Relaxed structures: R-3m KNdS2(10-14) on Imma Zn2SnO4(001) [spinel (100)]

2 cells of KNdS2(10-14) on 2 of Zn2SnO4(001), with [20-2-1] along [110]; the film is strained by +4.3% and −1.9% in the plane and −0.3% along its normal. The learned potential PET-MAD placed the film on the substrate, for up to three pairs of terminations. DFT then relaxed up to 6 Å on each side of the interface, with the rest of the substrate held and the rest of the film rigid, and the same atoms of each slab alone.

The interface (12 K, 12 Nd, 96 O, 24 S, 24 Sn and 48 Zn atoms), relaxed in r2SCAN+rVV10:
216
Lattice="5.9844 6.236 0 -5.9844 6.236 0 0 0 56" pbc="T T F"
O -1.34 4.676 7.101
O 1.336 4.676 7.105
O -1.34 10.912 7.101
O 1.336 10.912 7.105
O -1.321 1.557 7.166
O 1.316 1.557 7.167
O -1.321 7.793 7.166
O 1.316 7.793 7.167
Sn -0.002 3.121 7.314
Sn -0.002 6.23 7.313
Sn -0.002 9.357 7.314
Sn -0.001 12.466 7.313
Zn -2.993 4.674 8.282
Zn 2.992 4.674 8.282
O -0.005 0.104 9.32
O -0.004 3.012 9.32
O -0.005 6.34 9.32
Zn -4.465 7.793 9.313
Zn -1.53 7.794 9.308
Zn 1.52 7.793 9.313
Zn 4.455 7.794 9.308
O -0.004 9.248 9.32
O -2.996 6.318 9.435
O 2.989 6.318 9.435
O -2.996 9.268 9.436
O 2.988 9.268 9.436
Zn 0 4.676 10.346
Zn -0.001 10.912 10.346
Sn -2.992 3.117 11.486
O -4.382 4.675 11.526
O -1.604 4.677 11.526
O 1.602 4.675 11.526
O 4.38 4.677 11.526
Sn -2.993 6.235 11.486
Sn 2.992 6.235 11.486
O -4.384 7.794 11.48
O -1.602 7.793 11.482
O 1.601 7.794 11.48
O 4.383 7.793 11.482
Sn -2.992 9.353 11.486
Zn 0 1.559 12.71
Zn 0 7.795 12.71
O -2.992 3.224 13.526
O 2.992 3.224 13.526
O -2.992 6.13 13.526
O 2.992 6.13 13.526
Zn -4.488 4.677 13.653
Zn -1.496 4.677 13.653
Zn 1.496 4.677 13.653
Zn 4.488 4.677 13.653
O 0 3.224 13.779
O 0 6.13 13.779
O 0 9.46 13.779
O 0 12.366 13.779
Zn -2.992 7.795 14.596
Zn 2.992 7.795 14.596
Sn 0 0 15.818
O -1.399 1.559 15.823
O 1.399 1.559 15.823
Sn 0 3.118 15.818
O -1.399 4.677 15.812
O 1.399 4.677 15.812
Sn 0 6.236 15.818
O -1.399 7.795 15.823
O 1.399 7.795 15.823
Sn 0 9.354 15.818
O -1.399 10.913 15.812
O 1.399 10.913 15.812
Zn -2.992 4.677 17.039
Zn 2.992 4.677 17.039
O 0 0.106 17.856
O 0 3.013 17.856
O 0 6.341 17.856
O 0 9.248 17.856
Zn -1.496 1.559 17.983
Zn 1.496 1.559 17.983
Zn -1.496 7.795 17.983
Zn 1.496 7.795 17.983
O -2.992 6.341 18.109
O 2.992 6.341 18.109
O -2.992 9.248 18.109
O 2.992 9.248 18.109
Zn 0 4.677 18.925
Zn 0 10.913 18.925
Sn -2.992 3.118 20.147
Sn 2.992 3.118 20.147
Sn -2.992 6.236 20.147
Sn 2.992 6.236 20.147
O -4.391 7.795 20.142
O -1.593 7.795 20.142
O 1.593 7.795 20.142
O 4.391 7.795 20.142
O -4.391 4.677 20.153
O -1.593 4.677 20.153
O 1.593 4.677 20.153
O 4.391 4.677 20.153
Zn 0 1.559 21.369
Zn 0 7.795 21.369
O -2.992 3.224 22.185
O 2.992 3.224 22.185
O -2.992 6.13 22.185
O 2.992 6.13 22.185
Zn -4.488 4.677 22.312
Zn -1.496 4.677 22.312
Zn 1.496 4.677 22.312
Zn 4.488 4.677 22.312
O 0 3.224 22.439
O 0 6.13 22.439
O 0 9.46 22.439
O 0 12.366 22.439
Zn -2.992 7.795 23.255
Zn 2.992 7.795 23.255
Sn 0 0 24.477
O -1.399 1.559 24.483
O 1.399 1.559 24.483
Sn 0 3.118 24.477
O -1.399 4.677 24.471
O 1.399 4.677 24.471
Sn 0 6.236 24.477
O -1.399 7.795 24.483
O 1.399 7.795 24.483
Sn 0 9.354 24.477
O -1.399 10.913 24.471
O 1.399 10.913 24.471
Zn -2.992 4.677 25.699
Zn 2.992 4.677 25.699
O 0.009 0.143 26.495
O 0.003 3.015 26.509
O 0.008 6.34 26.511
O 0.007 9.206 26.493
Zn 1.516 1.601 26.625
Zn 1.554 7.721 26.637
Zn -1.513 7.791 26.647
Zn 4.475 7.788 26.677
O -3.029 6.338 26.751
O 2.977 9.246 26.766
O -2.99 9.264 26.8
O 3.042 6.288 26.861
Zn -0.02 10.914 27.379
Zn 0.072 4.673 27.571
O -1.62 4.7 28.703
Sn -3.059 6.219 28.783
O -4.381 7.804 28.791
O -1.638 7.768 28.766
O 1.646 7.756 28.762
O 4.391 7.823 28.808
Sn 2.951 9.367 28.803
O -1.5 10.86 28.77
O 1.492 10.889 28.764
Sn 2.986 3.153 28.856
O 1.62 4.697 28.855
Sn 3.066 6.206 28.971
Zn 0.06 7.398 29.813
Zn 0.075 1.383 30.012
Zn -0.087 10.493 30.145
Zn -1.247 4.676 30.706
O -2.984 3.453 30.816
O -2.813 6.257 30.818
O 2.984 3.351 30.894
O 3.17 6.385 30.976
O -0.217 2.97 31.126
O -0.191 8.854 31.116
O 0.07 12.185 31.075
O 0.108 6 31.15
Zn 1.3 4.356 31.359
Zn -2.046 7.984 31.537
Zn 4.014 8.165 31.587
Zn -4.135 5.134 31.698
Nd 4.28 4.98 32.794
Nd 0.997 7.639 33.026
K 1.062 1.626 33.58
S 1.518 4.786 33.641
S 1.094 10.594 33.61
S 3.906 7.62 33.723
S -1.767 7.833 33.736
K -1.692 4.569 33.839
S 1.18 7.734 36.09
S 4.262 4.675 36.22
Nd 1.483 4.92 36.529
Nd -1.573 8.085 36.546
K -4.601 4.895 36.595
K -1.65 1.734 36.674
S 1.526 2.005 36.701
S -1.421 5.107 36.748
S 1.432 4.879 39.379
S -1.56 7.997 39.379
Nd 1.549 1.992 39.534
Nd -1.443 5.11 39.534
K 4.54 5.111 39.534
K 1.548 8.229 39.534
S -1.326 2.226 39.69
S -4.318 5.344 39.69
S 1.563 1.898 42.385
S -1.429 5.016 42.385
Nd -1.312 2.129 42.54
Nd -4.304 5.247 42.54
K 1.68 5.249 42.539
K -1.312 8.367 42.539
S 4.79 5.481 42.696
S 1.798 8.599 42.696
S -1.376 2.059 45.461
S -4.369 5.177 45.461
K 1.726 2.225 45.6
K -1.266 5.343 45.6
Nd 4.748 5.381 45.619
Nd 1.756 8.499 45.619
S 1.849 5.536 45.717
S -1.143 8.654 45.717
S 4.631 5.241 48.476
Nd 1.725 5.392 48.511
S 1.639 8.359 48.476
Nd -1.267 8.51 48.511
K -1.187 2.36 48.713
K -4.179 5.478 48.713
S 1.946 2.57 48.766
S -1.046 5.688 48.766

The strained slab of R-3m KNdS2(10-14) alone (12 K, 12 Nd and 24 S atoms), relaxed in r2SCAN+rVV10:
48
Lattice="5.9844 6.236 0 -5.9844 6.236 0 0 0 28.8" pbc="T T F"
K 1.311 1.578 6.75
K -1.682 4.692 6.754
S 4.132 7.549 6.757
S 1.14 10.667 6.757
S 1.485 4.933 7.046
S -1.508 8.052 7.047
Nd 4.366 4.755 7.074
Nd 1.373 7.873 7.074
S 4.252 4.613 9.79
S 1.259 7.731 9.79
K -1.58 1.73 9.885
K -4.572 4.848 9.884
Nd 1.371 4.793 9.87
Nd -1.621 7.911 9.869
S 1.536 1.915 10.03
S -1.456 5.032 10.03
S 1.366 4.739 12.739
S -1.626 7.857 12.739
Nd 1.484 1.851 12.894
Nd -1.509 4.97 12.894
K 4.475 4.971 12.894
K 1.483 8.089 12.894
S -1.391 2.086 13.05
S -4.384 5.204 13.05
S 1.498 1.758 15.745
S -1.494 4.876 15.745
Nd -1.377 1.989 15.9
Nd -4.369 5.107 15.9
K 1.614 5.108 15.899
K -1.378 8.226 15.899
S 4.725 5.341 16.056
S 1.732 8.459 16.056
S -1.442 1.918 18.821
S -4.434 5.036 18.821
K 1.661 2.085 18.961
K -1.331 5.203 18.961
Nd 4.683 5.24 18.979
Nd 1.691 8.358 18.979
S 1.784 5.395 19.077
S -1.208 8.513 19.077
S 4.566 5.101 21.836
S 1.574 8.219 21.836
Nd 1.66 5.251 21.871
Nd -1.332 8.369 21.871
K -1.253 2.22 22.073
S 1.881 2.429 22.126
K -4.245 5.338 22.073
S -1.111 5.547 22.126

The interface (12 K, 12 Nd, 96 O, 24 S, 24 Sn and 48 Zn atoms), relaxed in r2SCAN+rVV10:
216
Lattice="5.9844 6.236 0 -5.9844 6.236 0 0 0 56" pbc="T T F"
Zn -3.006 4.676 7.073
Zn 2.978 4.676 7.073
O -0.004 0.123 7.322
O -0.002 2.992 7.323
O -0.004 6.359 7.322
O -0.002 9.228 7.323
Zn -1.316 1.558 7.458
Zn 1.309 1.557 7.464
O -2.995 6.438 7.511
O 2.989 6.438 7.511
Zn -1.316 7.794 7.458
Zn 1.309 7.793 7.464
O -2.995 9.149 7.51
O 2.989 9.149 7.51
Zn -0.003 4.676 8.187
Zn -0.003 10.912 8.187
O -4.354 4.675 9.547
O 1.63 4.675 9.547
O -1.631 4.677 9.55
O 4.353 4.677 9.55
Sn -2.993 6.254 9.621
Sn 2.992 6.254 9.621
O -4.377 7.794 9.623
O -1.608 7.794 9.624
O 1.607 7.794 9.623
O 4.376 7.794 9.624
Sn -2.992 9.334 9.62
Sn 2.992 9.334 9.62
Zn 0.001 1.558 10.822
Zn 0.001 7.794 10.822
O -2.993 3.232 11.654
O 2.992 3.232 11.654
Zn -4.488 4.677 11.748
Zn -1.496 4.677 11.748
Zn 1.496 4.677 11.748
Zn 4.488 4.677 11.748
O -2.993 6.123 11.654
O 2.992 6.123 11.654
O 0 3.224 11.875
O 0 6.13 11.875
O 0 9.46 11.875
O 0 12.366 11.875
Zn -2.992 7.795 12.691
Zn 2.992 7.795 12.691
Sn 0 0 13.913
O -1.399 1.559 13.919
O 1.399 1.559 13.919
Sn 0 3.118 13.913
O -1.399 4.677 13.907
O 1.399 4.677 13.907
Sn 0 6.236 13.913
O -1.399 7.795 13.919
O 1.399 7.795 13.919
Sn 0 9.354 13.913
O -1.399 10.913 13.907
O 1.399 10.913 13.907
Zn -2.992 4.677 15.135
Zn 2.992 4.677 15.135
O 0 0.106 15.951
O 0 3.013 15.951
O 0 6.341 15.951
O 0 9.248 15.951
Zn -1.496 1.559 16.078
Zn 1.496 1.559 16.078
Zn -1.496 7.795 16.078
Zn 1.496 7.795 16.078
O -2.992 6.341 16.205
O 2.992 6.341 16.205
O -2.992 9.248 16.205
O 2.992 9.248 16.205
Zn 0 4.677 17.021
Zn 0 10.913 17.021
Sn -2.992 3.118 18.243
Sn 2.992 3.118 18.243
O -4.391 4.677 18.249
O -1.593 4.677 18.249
O 1.593 4.677 18.249
O 4.391 4.677 18.249
Sn -2.992 6.236 18.243
Sn 2.992 6.236 18.243
O -4.391 7.795 18.237
O -1.593 7.795 18.237
O 1.593 7.795 18.237
O 4.391 7.795 18.237
Zn 0 1.559 19.465
Zn 0 7.795 19.465
O -2.992 3.224 20.281
O 2.992 3.224 20.281
O -2.992 6.13 20.281
O 2.992 6.13 20.281
Zn -4.488 4.677 20.408
Zn -1.496 4.677 20.408
Zn 1.496 4.677 20.408
Zn 4.488 4.677 20.408
O 0 3.224 20.535
O 0 6.13 20.535
O 0 9.46 20.535
O 0 12.366 20.535
Zn -2.992 7.795 21.351
Zn 2.992 7.795 21.351
Sn 0 0 22.573
O -1.399 1.559 22.578
O 1.399 1.559 22.578
Sn 0 3.118 22.573
O -1.399 4.677 22.567
O 1.399 4.677 22.567
Sn 0 6.236 22.573
O -1.399 7.795 22.578
O 1.399 7.795 22.578
Sn 0 9.354 22.573
O -1.399 10.913 22.567
O 1.399 10.913 22.567
Zn -2.992 4.677 23.794
Zn 2.992 4.677 23.794
O 0 0.106 24.611
O 0 3.013 24.611
O 0 6.341 24.611
O 0 9.248 24.611
Zn -1.496 1.559 24.738
Zn 1.496 1.559 24.738
Zn -1.496 7.795 24.738
Zn 1.496 7.795 24.738
O -2.992 6.341 24.864
O 2.992 6.341 24.864
O -2.992 9.248 24.864
O 2.992 9.248 24.864
Zn 0 4.677 25.681
Zn 0 10.913 25.681
Sn -2.973 3.127 26.898
O 1.602 4.647 26.899
O -4.396 4.658 26.915
O -1.601 4.704 26.903
O 4.39 4.693 26.915
Sn -3.032 6.232 26.896
Sn 2.966 6.23 26.898
O -4.384 7.813 26.877
O -1.596 7.771 26.892
O 1.6 7.81 26.894
O 4.375 7.784 26.882
Sn -2.951 9.35 26.893
Zn -0.005 1.552 28.063
Zn 0.004 7.805 28.108
O -2.976 3.246 28.935
O 2.988 3.196 28.934
O -3.008 6.138 28.937
O 2.976 6.119 28.934
Zn 1.484 4.522 29.027
Zn -1.487 4.835 29.05
O -0.138 3.231 29.112
Zn 4.484 4.771 29.098
O 0.149 6.105 29.137
O -5.873 6.152 29.134
Zn 1.481 10.792 29.12
O -0.132 9.442 29.187
Zn -2.99 7.783 29.996
Zn 2.982 7.804 29.952
Sn -0.336 3.111 31.113
Sn 0.394 6.233 31.143
O 1.387 7.987 31.146
O 1.333 4.367 31.242
O 4.63 4.864 31.207
Sn -5.801 6.25 31.153
O -1.353 7.551 31.212
O 4.58 7.652 31.185
Sn -0.264 9.344 31.231
O 1.336 1.734 31.259
O -1.3 4.922 31.251
O 1.292 10.779 31.258
Nd 1.845 3.232 33.412
Nd -1.812 6.16 33.353
S 1.028 6.125 33.626
K 1.852 9.301 33.608
S -1.054 3.237 33.731
K 4.148 6.324 33.664
S -1.32 9.149 33.654
S -4.599 6.49 33.796
S 1.603 3.144 36.337
S -1.579 6.189 36.282
Nd -1.25 3.352 36.576
Nd -4.359 6.458 36.589
K 1.562 6.488 36.633
K -1.274 9.53 36.653
S 4.75 6.69 36.771
S 1.86 9.769 36.756
S -1.313 3.301 39.428
S -4.305 6.419 39.428
K 1.796 3.533 39.582
Nd 4.789 6.649 39.583
K -1.196 6.651 39.582
Nd 1.797 9.768 39.583
S 1.914 6.884 39.739
S -1.078 10.002 39.739
S 4.803 6.556 42.433
S 1.811 9.674 42.433
K -1.065 3.67 42.588
K -4.057 6.788 42.588
Nd 1.928 6.787 42.589
Nd -1.064 9.905 42.589
S 2.046 3.903 42.744
S -0.947 7.021 42.744
S 1.864 6.716 45.51
S -1.129 9.834 45.51
K 4.966 6.883 45.649
K 1.974 10.001 45.649
Nd 2.004 3.802 45.667
Nd -0.988 6.92 45.667
S -0.895 3.957 45.765
S -3.887 7.075 45.765
S 1.887 3.663 48.524
S -1.105 6.781 48.524
Nd -1.019 3.813 48.559
Nd -4.012 6.931 48.559
S -0.798 0.992 48.814
S -3.79 4.11 48.814
K 2.053 7.018 48.761
K -0.939 10.136 48.761
